Relaxed structures from a DFT study of Si on Zr's site in ZrO2 (P21/c)

They can include metastable forms and reference structures, such as a clean host or a free molecule. Learned potentials proposed many of the starting structures, and made any amorphous part.

A periodic cell (O96SiZr47), relaxed in HSE06:
144
Lattice="-4.2917 -10.4497 -5.2508 4.2917 -10.4497 5.2508 -11.1685 5.2249 5.2802" pbc="T T T"
Zr -3.404 -10.225 -3.749
O -4.968 -9.118 -2.695
O -4.481 -6.581 -2.493
O -4.532 -11.783 -2.419
O -2.606 -9.52 -1.852
O -2.596 -4.288 -1.874
O -2.621 -14.773 -1.832
O -7.775 -9.543 -1.84
Zr -6.069 -10.667 -1.49
Zr -6.068 -5.471 -1.531
Zr -3.821 -13.283 -1.084
Zr -8.968 -8.062 -1.089
Zr -3.815 -8.067 -1.084
O -2.083 -17.433 -0.816
O -7.268 -12.155 -0.758
O -2.125 -12.15 -0.778
O -12.462 -6.907 -0.751
O -7.26 -6.942 -0.776
O -2.117 -6.903 -0.756
O -5.372 -14.43 -0.11
O -0.234 -14.378 -0.132
O -10.528 -9.175 -0.109
O -5.369 -9.182 -0.089
O -0.247 -9.163 -0.136
O -10.512 -3.957 -0.112
O -5.374 -3.959 -0.138
O -0.237 -3.981 -0.118
O -0.148 -19.553 0
O -10.093 -6.497 0.129
O -4.931 -6.497 0.149
O -4.938 -11.726 0.172
O -3.029 -3.508 0.737
O -3.049 -13.957 0.806
O -8.188 -8.745 0.787
O -3.022 -8.746 0.798
O -13.266 -3.577 0.786
O -8.189 -3.511 0.799
Zr -1.286 -18.125 1.094
Zr -6.49 -12.844 1.125
Zr -1.352 -12.84 1.097
Zr -11.654 -7.606 1.116
Zr -6.495 -7.614 1.126
Zr -1.335 -7.598 1.11
Zr -11.654 -2.391 1.109
Zr -6.494 -2.386 1.116
Zr -1.302 -2.368 1.144
Zr 0.839 -10.209 1.438
Zr -4.227 -15.472 1.538
Zr 0.903 -15.464 1.512
Zr -9.403 -10.229 1.544
Zr -4.246 -10.222 1.546
Zr -9.399 -4.999 1.537
Zr -4.228 -4.983 1.521
Zr 0.914 -5.006 1.527
Zr -4.244 0.21 1.538
O -2.526 -16.583 1.832
O -2.529 -11.334 1.849
O -7.698 -11.368 1.863
O -12.831 -6.134 1.883
O -7.688 -6.123 1.85
O -2.537 -6.129 1.855
O -7.693 -0.894 1.853
O -2.546 -0.913 1.851
O -5.807 -14.337 2.513
O -0.652 -14.339 2.5
O -10.971 -9.087 2.522
O -5.796 -9.099 2.528
O -0.542 -9.105 2.533
O -10.942 -3.868 2.526
O -5.795 -3.879 2.489
O -0.65 -3.874 2.508
O -5.813 1.348 2.508
O -5.366 -17.012 2.748
O -5.36 -11.789 2.779
O -0.221 -11.799 2.754
O -10.512 -11.714 2.79
O -10.497 -6.556 2.76
O -5.359 -6.556 2.802
O -0.204 -6.575 2.764
O -10.515 -1.312 2.786
O -5.366 -1.335 2.759
O -8.606 -14.759 3.418
O -3.473 -14.78 3.421
O 1.921 -9.759 3.366
O -8.611 -9.514 3.393
O -3.449 -9.519 3.419
O -8.618 -4.312 3.418
O -3.451 -4.295 3.388
O -8.64 0.93 3.44
Zr -6.935 -15.898 3.74
Zr -6.941 -10.691 3.749
Zr -1.769 -10.685 3.747
Zr -1.759 -5.451 3.735
Zr -12.094 -5.446 3.724
Zr -6.928 -5.441 3.746
Zr -6.947 -0.198 3.745
Zr -12.072 -10.663 3.758
Zr -12.084 -0.227 3.761
Zr 0.449 -13.313 4.136
Zr -9.841 -8.065 4.141
Zr -4.673 -2.83 4.144
Zr -9.875 -13.324 4.181
Zr -4.678 -13.289 4.165
Zr -4.667 -8.061 4.173
Zr 0.533 -8.079 4.179
Zr -9.822 -2.824 4.162
Zr -9.898 2.456 4.251
O 2.262 -12.142 4.398
O -2.964 -12.156 4.476
O -8.145 -12.14 4.497
O -8.134 -6.923 4.481
O -2.981 -6.904 4.5
O -8.132 -1.701 4.471
O -6.246 -9.177 5.149
O -1.067 -9.197 5.127
O -6.23 -3.955 5.1
O -10.952 -11.687 5.403
O -5.786 -11.715 5.399
O -0.623 -11.736 5.38
O -10.966 -6.48 5.373
O -0.6 -6.542 5.367
O -10.939 -1.284 5.413
O -5.791 -1.269 5.392
O -5.821 -6.507 5.497
O -10.831 3.801 5.626
O -9.031 -8.824 5.98
O -3.893 -8.757 6.035
O 1.262 -8.764 6.017
O -9.051 -3.554 6.046
O -3.889 -3.545 6.019
O -9.04 1.673 6.045
Zr -7.366 -7.692 6.319
Zr -2.208 -7.609 6.37
Zr -7.344 -2.364 6.378
Zr -5.096 -10.216 6.82
Zr -5.123 -4.926 6.809
O -8.562 -11.365 7.137
O -8.788 -6.347 7.077
O -3.461 -6.179 7.148
O -8.566 -0.91 7.124
O -6.548 -3.725 7.689
O -6.639 -9.024 7.781
O -6.694 -6.376 8.241
Si -8.28 -5.877 8.586

A periodic cell (O96SiZr47, charge +1, net moment 1 μB), relaxed in HSE06:
144
Lattice="-4.2917 -10.4497 -5.2508 4.2917 -10.4497 5.2508 -11.1685 5.2249 5.2802" pbc="T T T"
Zr -3.4 -10.247 -3.722
O -4.974 -9.126 -2.76
O -4.481 -11.799 -2.482
O -4.516 -6.586 -2.51
O -2.572 -14.719 -1.863
O -2.612 -9.526 -1.867
O -2.625 -4.301 -1.86
O -7.757 -9.562 -1.828
Zr -6.054 -10.687 -1.516
Zr -6.042 -5.434 -1.521
Zr -3.804 -13.298 -1.084
Zr -8.955 -8.075 -1.102
Zr -3.812 -8.053 -1.12
O -2.149 -17.405 -0.793
O -7.265 -12.168 -0.751
O -7.286 -6.905 -0.776
O -2.132 -6.914 -0.79
O -2.146 -12.097 -0.703
O -12.431 -6.892 -0.723
O -0.234 -9.187 -0.165
O -0.239 -19.643 -0.124
O -5.361 -14.424 -0.104
O -0.2 -14.408 -0.135
O -10.516 -9.172 -0.113
O -5.397 -9.172 -0.122
O -0.207 -3.955 -0.121
O -10.498 -3.927 -0.137
O -5.402 -3.942 -0.126
O -4.941 -11.712 0.144
O -10.083 -6.473 0.131
O -4.94 -6.482 0.123
O -4.781 -1.448 0.333
O -8.148 -3.468 0.707
O -3.002 -14.009 0.766
O -8.193 -8.741 0.792
O -3.068 -8.729 0.758
O -13.343 -3.554 0.784
O -2.987 -3.587 0.765
Zr -1.392 -18.09 1.089
Zr -1.211 -12.904 1.09
Zr -6.495 -12.843 1.123
Zr -11.635 -7.61 1.122
Zr -6.522 -7.577 1.085
Zr -1.34 -7.617 1.11
Zr -11.679 -2.404 1.123
Zr -1.334 -2.42 1.098
Zr -6.426 -2.371 1.169
Zr 0.915 -15.47 1.529
Zr -4.217 -15.424 1.535
Zr 0.849 -10.266 1.545
Zr -9.397 -10.232 1.545
Zr -4.299 -10.177 1.466
Zr -9.384 -4.962 1.506
Zr -4.219 -4.98 1.511
Zr 0.905 -5.003 1.535
Zr -4.22 0.136 1.543
O -2.533 -11.357 1.55
O -7.697 -6.087 1.836
O -2.578 -16.616 1.865
O -7.676 -11.36 1.875
O -12.873 -6.177 1.904
O -2.577 -6.176 1.898
O -2.512 -0.93 1.876
O -7.745 -1.003 1.982
O -0.519 -8.975 2.41
O -0.677 -14.408 2.496
O -5.795 -14.311 2.526
O -10.94 -9.108 2.522
O -5.795 -9.067 2.513
O -10.955 -3.878 2.496
O -5.785 -3.864 2.525
O -0.654 -3.887 2.518
O -5.785 1.348 2.483
O -0.096 -11.914 2.594
O -10.491 -6.55 2.735
O -5.365 -16.998 2.768
O -10.518 -11.789 2.794
O -5.32 -11.746 2.779
O -5.394 -6.535 2.754
O -0.214 -6.506 2.791
O -10.523 -1.325 2.786
O -5.381 -1.321 2.842
O -3.411 -9.471 3.31
O -8.561 1.025 3.303
O -8.608 -14.762 3.408
O -3.425 -14.655 3.385
O 1.703 -9.561 3.4
O -8.595 -9.535 3.416
O -8.602 -4.255 3.375
O -3.47 -4.318 3.419
Zr -1.789 -5.464 3.747
Zr -12.069 -5.444 3.739
Zr -6.953 -5.407 3.737
Zr -6.924 -15.902 3.758
Zr -12.088 -10.695 3.761
Zr -6.933 -10.673 3.757
Zr -12.123 -0.199 3.774
Zr -6.938 -0.226 3.776
Zr 0.424 -13.208 4.134
Zr 0.46 -8.116 4.077
Zr -9.811 -8.047 4.143
Zr -4.775 -7.958 4.111
Zr -9.845 -13.298 4.174
Zr -4.678 -13.251 4.16
Zr -9.838 -2.836 4.204
Zr -4.668 -2.845 4.192
Zr -9.822 2.398 4.182
O 2.185 -12.161 4.474
O -8.141 -12.15 4.49
O -3.029 -6.957 4.547
O -8.092 -6.933 4.464
O -2.965 -11.684 4.64
Si -2.704 -10.08 4.632
O -8.177 -1.636 4.561
O -1.264 -9.373 5.047
O -6.162 -9.165 5.172
O -6.236 -3.97 5.156
O -10.909 -6.508 5.315
O -10.985 -11.742 5.412
O -5.817 -11.731 5.403
O -0.676 -6.555 5.405
O -5.76 -6.526 5.394
O -10.963 -1.272 5.421
O -5.802 -1.284 5.432
O -10.936 3.936 5.408
O -3.639 -9.211 5.754
O -9.043 -8.759 6.032
O 1.138 -8.775 5.99
O -9.042 -3.559 6.025
O -9.015 1.653 6.013
O -3.881 -3.559 6.055
Zr -7.378 -7.617 6.386
Zr -2.154 -7.583 6.411
Zr -7.385 -2.398 6.393
Zr -5.119 -5.008 6.811
Zr -5.166 -10.318 6.866
O -8.563 -11.371 7.123
O -3.453 -6.249 7.148
O -8.527 -6.127 7.103
O -8.581 -0.936 7.165
O -6.676 -9.121 7.782
O -6.656 -3.888 7.782
O -6.21 -6.575 8.025
Zr -7.789 -5.468 9.003

A periodic cell (O96SiZr47, charge -2), relaxed in HSE06:
144
Lattice="-4.2917 -10.4497 -5.2508 4.2917 -10.4497 5.2508 -11.1685 5.2249 5.2802" pbc="T T T"
Zr -3.392 -10.232 -3.718
O -4.962 -9.114 -2.727
O -4.488 -11.793 -2.492
O -4.497 -6.573 -2.49
O -2.616 -4.331 -1.851
O -2.61 -14.765 -1.832
O -7.794 -9.609 -1.792
O -2.624 -9.544 -1.835
Zr -6.066 -10.68 -1.523
Zr -6.051 -5.441 -1.515
Zr -3.814 -13.287 -1.092
Zr -8.974 -8.052 -1.1
Zr -3.826 -8.06 -1.086
O -2.105 -17.391 -0.78
O -7.082 -12.338 -0.822
O -2.103 -12.159 -0.793
O -12.438 -6.9 -0.762
O -7.25 -6.936 -0.786
O -2.12 -6.932 -0.782
O -5.349 -3.945 -0.177
O -0.24 -19.633 -0.089
O -5.336 -14.434 -0.101
O -0.208 -14.397 -0.144
O -5.382 -9.19 -0.115
O -0.256 -9.182 -0.134
O -10.541 -9.097 -0.134
O -0.223 -3.952 -0.131
O -10.556 -3.943 -0.119
O -10.086 -6.472 0.132
O -4.936 -6.488 0.143
O -4.888 -11.718 0.166
O -3.028 -13.96 0.794
O -8.2 -8.74 0.791
O -3.051 -8.735 0.795
O -13.356 -3.524 0.809
O -8.228 -3.523 0.787
O -3.042 -3.516 0.785
Zr -1.352 -18.073 1.112
Zr -6.451 -12.842 1.142
Zr -1.326 -12.837 1.087
Zr -11.637 -7.61 1.106
Zr -6.511 -7.601 1.129
Zr -1.344 -7.605 1.112
Zr -11.649 -2.393 1.119
Zr -6.478 -2.392 1.136
Zr -1.348 -2.398 1.105
Zr -4.234 -15.455 1.539
Zr 0.912 -15.447 1.509
Zr -9.425 -10.212 1.525
Zr -4.24 -10.22 1.542
Zr 0.91 -10.216 1.519
Zr -9.39 -5.004 1.547
Zr -4.279 -4.977 1.543
Zr 0.925 -5.008 1.527
Zr -4.288 0.185 1.535
O -2.525 -16.559 1.841
O -7.694 -11.37 1.82
O -2.531 -11.355 1.841
O -2.522 -0.884 1.827
O -7.739 -6.175 1.864
O -12.852 -6.122 1.862
O -2.539 -6.136 1.859
O -7.837 -1.004 1.894
O -5.954 -4.046 2.317
O -5.792 -14.322 2.518
O -0.647 -14.333 2.474
O -10.966 -9.101 2.512
O -5.815 -9.112 2.513
O -0.66 -9.108 2.507
O -10.976 -3.887 2.515
O -0.644 -3.886 2.505
O -5.493 -1.162 2.544
O -5.8 1.422 2.519
O -0.2 -11.799 2.722
O -5.347 -16.971 2.768
O -10.508 -11.789 2.805
O -5.356 -11.785 2.776
O -10.523 -6.572 2.765
O -5.347 -6.582 2.771
O -0.193 -6.576 2.761
O -10.554 -1.348 2.783
O -3.462 -14.76 3.421
O -8.609 -14.721 3.384
O -3.471 -9.556 3.42
O 1.661 -9.571 3.44
O -8.627 -9.546 3.437
O -8.654 -4.332 3.444
O -3.429 -4.318 3.44
O -8.625 0.913 3.432
Zr -6.935 -15.885 3.732
Zr -12.074 -10.681 3.746
Zr -6.932 -10.672 3.741
Zr -1.761 -10.683 3.727
Zr -1.746 -5.47 3.736
Zr -12.076 -5.444 3.745
Zr -6.91 -0.269 3.741
Zr -6.871 -5.367 3.758
Zr -12.087 -0.22 3.755
Zr 0.482 -13.277 4.134
Zr -9.845 -13.28 4.184
Zr -4.672 -13.284 4.183
Zr -4.68 -8.062 4.166
Zr 0.481 -8.071 4.174
Zr -9.801 -8.042 4.166
Zr -9.84 -2.836 4.177
Zr -9.828 2.384 4.167
Si -4.187 -2.968 4.275
O -8.134 -12.15 4.483
O 2.205 -12.18 4.456
O -2.975 -12.146 4.494
O -2.951 -6.955 4.468
O -8.1 -6.923 4.487
O -8.164 -1.726 4.488
O -6.248 -9.19 5.137
O -1.089 -9.204 5.136
O -0.598 -11.742 5.313
O -10.951 -11.719 5.415
O -5.811 -11.722 5.391
O -10.932 -6.484 5.388
O -5.728 -6.547 5.393
O -0.625 -6.513 5.394
O -6.464 -4.116 5.353
O -10.964 -1.26 5.41
O -10.944 3.957 5.407
O -5.972 -1.102 5.484
O -3.844 -3.581 5.948
O -3.894 -8.769 6.048
O -9.056 -8.727 6.062
O 1.232 -8.705 6.068
O -9.132 -3.47 6.096
O -9.059 1.715 6.058
Zr -7.328 -2.403 6.344
Zr -7.345 -7.595 6.357
Zr -2.209 -7.605 6.373
Zr -5.107 -10.237 6.805
Zr -5.151 -4.988 6.783
O -8.565 -11.354 7.107
O -8.553 -6.116 7.119
O -3.409 -6.14 7.111
O -8.573 -0.907 7.142
O -6.68 -9.098 7.775
O -6.681 -3.863 7.864
O -6.22 -6.554 8.019
Zr -7.783 -5.442 9.013

A periodic cell (O96SiZr47, charge -1, net moment 1 μB), relaxed in HSE06:
144
Lattice="-4.2917 -10.4497 -5.2508 4.2917 -10.4497 5.2508 -11.1685 5.2249 5.2802" pbc="T T T"
Zr -3.383 -10.227 -3.739
O -4.944 -9.111 -2.771
O -4.501 -11.803 -2.495
O -4.497 -6.574 -2.521
O -2.62 -14.764 -1.837
O -2.617 -9.553 -1.849
O -7.763 -9.544 -1.827
O -2.628 -4.348 -1.815
Zr -6.057 -10.67 -1.52
Zr -6.055 -5.456 -1.52
Zr -3.817 -13.279 -1.09
Zr -8.951 -8.057 -1.052
Zr -3.812 -8.055 -1.113
O -2.111 -17.378 -0.788
O -7.253 -12.165 -0.788
O -2.121 -12.145 -0.769
O -2.092 -6.956 -0.792
O -12.42 -6.926 -0.763
O -7.259 -6.924 -0.756
O -5.358 -9.173 -0.163
O -0.217 -19.624 -0.141
O -5.372 -14.405 -0.12
O -0.249 -14.401 -0.128
O -10.545 -9.175 -0.112
O -0.22 -9.179 -0.129
O -10.533 -3.965 -0.111
O -5.384 -3.971 -0.112
O -0.234 -3.958 -0.099
O -4.938 -11.708 0.139
O -10.093 -6.498 0.148
O -4.898 -6.51 0.083
O -3.048 -13.948 0.799
O -8.215 -8.743 0.801
O -3.05 -8.74 0.795
O -13.35 -3.514 0.808
O -8.188 -3.529 0.799
O -3.058 -3.493 0.813
Zr -1.329 -18.061 1.091
Zr -6.512 -12.829 1.126
Zr -1.344 -12.822 1.116
Zr -11.645 -7.618 1.123
Zr -6.465 -7.618 1.15
Zr -1.344 -7.625 1.102
Zr -11.647 -2.384 1.107
Zr -6.5 -2.382 1.121
Zr -1.352 -2.4 1.103
Zr -4.233 -15.431 1.543
Zr 0.912 -15.441 1.518
Zr -9.39 -10.23 1.549
Zr -4.295 -10.206 1.525
Zr 0.932 -10.233 1.523
Zr -4.285 -5.045 1.542
Zr 0.908 -5.01 1.527
Zr -4.234 0.22 1.539
Zr -9.389 -5.009 1.56
O -2.538 -16.576 1.841
O -2.518 -6.109 1.831
O -7.699 -0.895 1.847
O -2.53 -0.886 1.836
O -7.725 -11.388 1.859
O -2.546 -11.337 1.881
O -7.777 -6.194 1.883
O -12.857 -6.137 1.865
O -5.918 -9.239 2.368
O -5.811 -14.333 2.514
O -0.656 -14.328 2.507
O -10.972 -9.111 2.522
O -0.65 -9.114 2.508
O -10.966 -3.875 2.526
O -0.672 -3.899 2.52
O -5.8 -3.828 2.518
O -5.796 1.364 2.52
O -5.427 -6.454 2.617
O -5.341 -17.004 2.781
O -10.521 -11.797 2.767
O -5.345 -11.8 2.77
O -0.198 -11.797 2.766
O -10.538 -6.57 2.784
O -0.201 -6.571 2.762
O -10.505 -1.329 2.765
O -5.357 -1.305 2.763
O -8.625 -14.776 3.434
O -3.469 -14.769 3.419
O -8.647 -9.558 3.443
O 1.68 -9.545 3.419
O -8.618 -4.317 3.435
O -8.604 0.959 3.369
O -3.468 -9.496 3.458
O -3.489 -4.367 3.451
Zr -12.073 -10.666 3.748
Zr -1.731 -10.701 3.741
Zr -6.885 -5.5 3.743
Zr -1.766 -5.426 3.711
Zr -6.935 -0.21 3.734
Zr -6.93 -15.893 3.751
Zr -6.877 -10.603 3.755
Zr -12.082 -5.444 3.754
Zr -12.079 -0.222 3.764
Zr -9.806 -13.274 4.164
Zr -4.682 -13.282 4.167
Zr 0.484 -13.303 4.173
Zr -9.832 -8.061 4.181
Zr 0.484 -8.065 4.151
Zr -9.819 -2.848 4.168
Zr -4.684 -2.828 4.156
Zr -9.839 2.393 4.179
Si -4.077 -8.24 4.355
O -2.89 -7.073 4.433
O -8.106 -12.154 4.485
O -2.96 -12.155 4.474
O 2.187 -12.168 4.467
O -8.145 -6.948 4.486
O -8.14 -1.676 4.486
O -1.072 -9.19 5.145
O -6.244 -3.9 5.126
O -6.37 -9.297 5.295
O -5.749 -11.768 5.395
O -10.937 -11.711 5.391
O -0.628 -11.726 5.385
O -10.958 -6.487 5.414
O -0.647 -6.485 5.402
O -10.944 -1.269 5.406
O -5.79 -1.258 5.384
O -10.948 3.954 5.407
O -5.894 -6.383 5.453
O -3.858 -8.771 5.941
O 1.245 -8.726 6.047
O -3.904 -3.522 6.042
O -9.101 -8.713 6.084
O -9.057 -3.508 6.059
O -9.057 1.693 6.052
Zr -7.312 -7.63 6.336
Zr -2.119 -7.593 6.429
Zr -7.342 -2.387 6.362
Zr -5.171 -10.244 6.795
Zr -5.126 -5 6.774
O -8.551 -11.347 7.119
O -8.557 -6.129 7.128
O -3.387 -6.148 7.082
O -8.558 -0.902 7.117
O -6.682 -9.101 7.84
O -6.669 -3.882 7.763
O -6.211 -6.571 8.042
Zr -7.777 -5.458 8.994

A periodic cell (O96SiZr47), relaxed in HSE06:
144
Lattice="-4.2917 -10.4497 -5.2508 4.2917 -10.4497 5.2508 -11.1685 5.2249 5.2802" pbc="T T T"
Zr -3.4 -10.238 -3.732
O -4.976 -9.116 -2.765
O -4.476 -11.789 -2.498
O -4.522 -6.574 -2.506
O -2.597 -14.765 -1.868
O -2.622 -9.538 -1.868
O -2.639 -4.291 -1.864
O -7.755 -9.563 -1.824
Zr -6.042 -10.683 -1.506
Zr -6.044 -5.427 -1.522
Zr -3.792 -13.297 -1.106
Zr -8.947 -8.072 -1.098
Zr -3.82 -8.061 -1.113
O -2.146 -17.409 -0.795
O -7.277 -12.159 -0.754
O -2.087 -12.182 -0.842
O -7.275 -6.914 -0.778
O -2.136 -6.91 -0.795
O -12.417 -6.909 -0.744
O -0.235 -9.18 -0.177
O -0.236 -19.642 -0.127
O -5.381 -14.439 -0.112
O -0.199 -14.421 -0.137
O -10.516 -9.168 -0.109
O -5.375 -9.18 -0.131
O -0.211 -3.955 -0.128
O -10.495 -3.923 -0.145
O -5.407 -3.941 -0.122
O -4.945 -11.742 0.119
O -10.078 -6.469 0.127
O -4.931 -6.486 0.127
O -4.785 -1.444 0.338
O -3.02 -14.025 0.736
O -8.146 -3.469 0.704
O -3.03 -8.752 0.751
O -8.189 -8.743 0.792
O -2.987 -3.582 0.767
O -13.351 -3.527 0.788
Zr -1.392 -18.083 1.092
Zr -6.493 -12.837 1.114
Zr -1.33 -12.797 1.125
Zr -11.635 -7.603 1.118
Zr -6.491 -7.613 1.09
Zr -1.335 -7.619 1.103
Zr -11.686 -2.385 1.12
Zr -1.335 -2.415 1.093
Zr -6.43 -2.366 1.172
Zr -4.225 -15.424 1.522
Zr 0.879 -15.436 1.523
Zr -4.153 -10.281 1.496
Zr 0.854 -10.269 1.545
Zr -9.376 -4.964 1.502
Zr -4.22 -4.977 1.506
Zr 0.903 -5.008 1.53
Zr -4.216 0.138 1.549
Zr -9.401 -10.226 1.551
O -2.622 -11.458 1.718
O -12.845 -6.126 1.841
O -7.688 -6.098 1.831
O -2.582 -16.614 1.861
O -7.688 -11.358 1.87
O -2.577 -6.176 1.891
O -2.511 -0.927 1.876
O -7.755 -1.009 1.999
O -0.509 -8.972 2.408
O -0.707 -14.373 2.498
O -5.8 -14.315 2.517
O -10.954 -9.104 2.522
O -5.788 -9.079 2.527
O -10.946 -3.867 2.484
O -5.787 -3.863 2.524
O -0.655 -3.881 2.508
O -5.784 1.349 2.489
O -0.022 -11.897 2.604
O -10.489 -6.551 2.733
O -5.365 -16.999 2.767
O -10.519 -11.782 2.796
O -5.344 -11.763 2.781
O -5.39 -6.537 2.752
O -0.216 -6.505 2.788
O -10.534 -1.318 2.783
O -5.384 -1.32 2.843
O -3.415 -9.433 3.348
O -8.568 1.017 3.316
O -8.612 -14.765 3.414
O -3.435 -14.658 3.38
O 1.715 -9.552 3.402
O -8.607 -9.527 3.42
O -8.6 -4.257 3.369
O -3.473 -4.316 3.416
Zr -6.928 -10.654 3.741
Zr -12.076 -5.455 3.725
Zr -1.793 -5.467 3.746
Zr -6.958 -5.417 3.731
Zr -6.922 -15.898 3.754
Zr -12.089 -10.684 3.769
Zr -12.141 -0.195 3.763
Zr -6.939 -0.226 3.782
Zr 0.417 -13.193 4.121
Zr 0.464 -8.115 4.077
Zr -4.781 -7.964 4.103
Zr -9.842 -13.285 4.173
Zr -4.68 -13.248 4.153
Zr -9.846 -8.047 4.163
Zr -9.845 -2.838 4.196
Zr -4.671 -2.846 4.191
Zr -9.825 2.4 4.18
O 2.195 -12.157 4.47
O -8.137 -12.145 4.481
O -8.106 -6.929 4.466
Si -2.704 -10.072 4.649
O -3.029 -6.947 4.551
O -8.179 -1.636 4.558
O -2.981 -11.669 4.681
O -1.261 -9.369 5.056
O -6.164 -9.159 5.179
O -6.239 -3.969 5.151
O -10.938 -6.486 5.326
O -10.988 -11.744 5.416
O -5.819 -11.721 5.401
O -0.671 -6.564 5.403
O -5.766 -6.518 5.392
O -10.962 -1.272 5.413
O -5.807 -1.28 5.432
O -10.929 3.939 5.401
O -3.634 -9.202 5.781
O 1.14 -8.775 5.993
O -9.047 -8.746 6.038
O -9.041 -3.554 6.017
O -9.025 1.67 6.025
O -3.887 -3.554 6.055
Zr -7.379 -7.611 6.38
Zr -2.154 -7.58 6.412
Zr -7.389 -2.396 6.39
Zr -5.121 -5.005 6.807
Zr -5.168 -10.316 6.868
O -8.574 -11.349 7.112
O -3.45 -6.238 7.141
O -8.503 -6.104 7.094
O -8.578 -0.934 7.152
O -6.676 -9.114 7.781
O -6.652 -3.88 7.78
O -6.201 -6.573 8.024
Zr -7.784 -5.463 9

A periodic cell (O96SiZr47, charge +1, net moment 1 μB), relaxed in HSE06:
144
Lattice="-4.2917 -10.4497 -5.2508 4.2917 -10.4497 5.2508 -11.1685 5.2249 5.2802" pbc="T T T"
Zr -3.409 -10.334 -3.664
O -4.967 -9.119 -2.711
O -4.49 -6.574 -2.487
O -4.532 -11.789 -2.406
O -2.6 -4.296 -1.879
O -2.625 -14.784 -1.823
O -2.616 -9.56 -1.814
O -7.772 -9.539 -1.845
Zr -6.08 -10.663 -1.482
Zr -6.07 -5.459 -1.513
Zr -3.819 -13.294 -1.069
Zr -8.966 -8.057 -1.095
Zr -3.813 -8.072 -1.084
O -2.06 -17.446 -0.805
O -7.272 -12.15 -0.755
O -2.119 -12.164 -0.779
O -7.257 -6.94 -0.78
O -2.113 -6.915 -0.762
O -12.474 -6.898 -0.746
O -5.375 -14.436 -0.101
O -0.233 -14.373 -0.132
O -10.53 -9.166 -0.112
O -5.367 -9.182 -0.092
O -0.242 -9.168 -0.129
O -5.385 -3.959 -0.134
O -0.239 -3.991 -0.117
O -10.553 -3.95 -0.102
O -0.008 -19.543 0.006
O -10.094 -6.495 0.122
O -4.93 -6.498 0.148
O -4.939 -11.729 0.177
O -3.037 -3.52 0.733
O -3.049 -13.961 0.814
O -8.184 -8.744 0.778
O -3.024 -8.74 0.803
O -13.455 -3.531 0.8
O -8.208 -3.507 0.799
Zr -1.305 -18.062 1.137
Zr -6.493 -12.841 1.125
Zr -1.35 -12.84 1.101
Zr -11.645 -7.616 1.108
Zr -6.494 -7.61 1.124
Zr -1.333 -7.6 1.114
Zr -11.645 -2.365 1.121
Zr -6.499 -2.386 1.115
Zr -1.325 -2.395 1.146
Zr 0.85 -10.212 1.443
Zr -4.244 -15.463 1.541
Zr 0.902 -15.457 1.506
Zr -9.398 -10.218 1.53
Zr -4.239 -10.222 1.545
Zr -9.41 -5 1.535
Zr -4.234 -4.991 1.526
Zr 0.913 -5.012 1.528
Zr -4.237 0.207 1.535
O -2.531 -16.583 1.838
O -2.523 -11.331 1.848
O -7.692 -6.117 1.842
O -7.704 -11.375 1.868
O -12.823 -6.129 1.888
O -2.534 -6.13 1.855
O -7.696 -0.893 1.855
O -2.543 -0.923 1.853
O -5.81 -14.334 2.518
O -0.657 -14.34 2.501
O -10.968 -9.086 2.518
O -5.796 -9.102 2.527
O -0.52 -9.107 2.543
O -10.983 -3.863 2.515
O -5.801 -3.879 2.488
O -0.649 -3.878 2.513
O -5.808 1.347 2.507
O -5.366 -17.01 2.744
O -5.36 -11.785 2.786
O -0.219 -11.8 2.756
O -10.501 -11.69 2.775
O -10.498 -6.555 2.757
O -5.363 -6.556 2.798
O -0.199 -6.576 2.765
O -10.526 -1.32 2.774
O -5.364 -1.334 2.752
O -3.483 -14.781 3.427
O -8.589 -14.739 3.404
O 1.973 -9.774 3.377
O -8.604 -9.513 3.383
O -3.443 -9.516 3.418
O -8.642 -4.317 3.415
O -3.45 -4.294 3.385
O -8.64 0.934 3.442
Zr -6.935 -15.904 3.736
Zr -6.923 -10.667 3.736
Zr -1.767 -10.686 3.749
Zr -12.078 -5.451 3.749
Zr -1.757 -5.453 3.732
Zr -6.936 -5.438 3.739
Zr -6.942 -0.197 3.738
Zr -12.074 -10.654 3.76
Zr -12.091 -0.227 3.763
Zr -9.808 -13.251 4.067
Zr 0.44 -13.318 4.133
Zr -9.836 -8.067 4.136
Zr -4.675 -2.831 4.138
Zr -4.685 -13.29 4.169
Zr -4.658 -8.055 4.169
Zr 0.538 -8.073 4.188
Zr -9.829 -2.823 4.161
Zr -9.899 2.448 4.25
O 2.258 -12.172 4.394
O -8.122 -12.152 4.491
O -2.973 -12.154 4.476
O -8.133 -6.924 4.476
O -2.974 -6.903 4.501
O -8.139 -1.7 4.464
O -6.235 -9.175 5.144
O -1.049 -9.195 5.133
O -6.233 -3.956 5.093
O -10.956 -11.682 5.399
O -5.807 -11.713 5.415
O -0.626 -11.739 5.378
O -10.962 -6.48 5.376
O -0.586 -6.547 5.368
O -10.938 -1.288 5.411
O -5.796 -1.262 5.381
O -5.819 -6.508 5.49
O -10.858 3.793 5.631
O -9.021 -8.841 5.965
O -3.887 -8.755 6.034
O 1.305 -8.781 6.011
O -9.046 -3.558 6.043
O -3.89 -3.547 6.012
O -9.045 1.679 6.051
Zr -7.36 -7.7 6.308
Zr -2.204 -7.612 6.369
Zr -7.352 -2.359 6.358
Zr -5.089 -10.207 6.823
Zr -5.118 -4.932 6.792
O -8.566 -11.372 7.127
O -8.801 -6.38 7.07
O -3.462 -6.181 7.148
O -8.564 -0.911 7.127
O -6.528 -3.704 7.674
O -6.64 -9.029 7.779
O -6.695 -6.383 8.236
Si -8.285 -5.921 8.573
